Crystal record: Ni2Se3 (R-3m)

Ni2Se3 was derived from Pt2Se3 (R-3m; itself a constructed crystal) by replacing Pt by Ni.

The geometry is from r2SCAN+rVV10 (VASP, 450 eV cutoff) under symmetry constraints.

Computing times, on virtual CPUs of a shared Intel Xeon server
Method | k-points | One run
r2SCAN+rVV10 (VASP) | 9×9×9 | not given
PBEsol+DMFT (w2dynamics) | 12×12×12 | 19 min on 16 CPUs
One run is the wall time to compute the 10-atom cell from scratch, at fixed geometry with those k-points, plus any analysis of its bands, orbitals and charges, which differs between methods. DMFT's k-points and times are for primitive cells, which can have fewer atoms, and one run covers its bands and all the iterations of its loop.

The properties listed below are for a state with no moment on Ni. The density of states is a broadened average over interpolated bands, and can be 20% or more from the value at the Fermi level itself.

The crystal is trigonal (R-3m). Its primitive cell in JSON:
{"lattice_angstrom": [[-1.7711, -3.0677, 0.0], [-1.7711, 3.0677, 0.0], [1.7711, -1.0226, -16.0272]], "species": ["Se", "Se", "Se", "Se", "Se", "Se", "Ni", "Ni", "Ni", "Ni"], "fractional": [[0.7441, 0.4882, 0.2322], [0.2559, 0.5118, 0.7678], [0.6399, 0.2799, 0.9198], [0.3601, 0.7201, 0.0802], [0.5354, 0.0708, 0.6062], [0.4646, 0.9292, 0.3938], [0.9481, 0.8962, 0.8442], [0.0519, 0.1038, 0.1558], [0.8471, 0.6942, 0.5413], [0.1529, 0.3058, 0.4587]]}

Method | Formation energy (eV/atom) | Volume per atom (Å³) | Density of states at E_F (states/eV per atom)
r2SCAN+rVV10 | −0.294 | 17.42 | 0.42

It has no band gap in r2SCAN+rVV10, and the states at the Fermi level are mainly Ni d and Se p. Dynamical mean-field theory (PBEsol+DMFT in w2dynamics; U = 8.5 eV and J = 0.93 eV on Ni d; a static U of 3 eV on Se p) describes the paramagnet at 600 K. Such results depend on U and J, and some true Mott insulators stay metals. The paramagnet is a Fermi liquid. It has a mass enhancement of 1.2 and no large unscreened d moment.